Relaxed surfaces of Ca2CdN2 (I4/mmm)

Miller indices refer to the conventional cell with roughly a = 3.6 Å, c = 13.2 Å. A slab's termination, or an adsorbate's site, needn't be the most stable one. Unless it was free, the lattice is the bulk crystal's, which may come from another functional.

A (001) slab (4 Ca, 2 Cd and 4 N atoms), relaxed in RPBE:
10
Lattice="3.6469 0 0 0 3.6469 0 0 0 26.462" pbc="T T F"
Ca 0 0 7.513
N 1.823 1.823 7.715
Cd 1.823 1.823 9.818
N 1.823 1.823 11.911
Ca 0 0 12.133
Ca 1.823 1.823 14.329
N 0 0 14.552
Cd 0 0 16.644
N 0 0 18.747
Ca 1.823 1.823 18.949

A (001) slab with H added as an adsorbate (8 Ca, 4 Cd, 1 H and 8 N atoms, net moment 0.6 μB), relaxed in RPBE with the first 14 atoms held:
21
Lattice="3.6469 3.6469 0 -3.6469 3.6469 0 0 0 26.462" pbc="T T F"
Ca 0 0 6.263
Ca 0 3.647 6.263
N -1.823 1.823 6.465
N 1.823 1.823 6.465
Cd -1.823 1.823 8.568
Cd 1.823 1.823 8.568
N -1.823 1.823 10.661
N 1.823 1.823 10.661
Ca 0 0 10.883
Ca 0 3.647 10.883
Ca -1.823 1.823 13.079
Ca 1.823 1.823 13.079
N 0 0 13.302
N 0 3.647 13.302
Cd -3.59 3.647 15.4
Cd -0.068 3.647 15.393
N -0.148 3.645 17.533
Ca 1.768 1.889 17.685
N 3.404 3.644 17.696
Ca 1.768 5.408 17.686
H -3.182 3.652 18.46
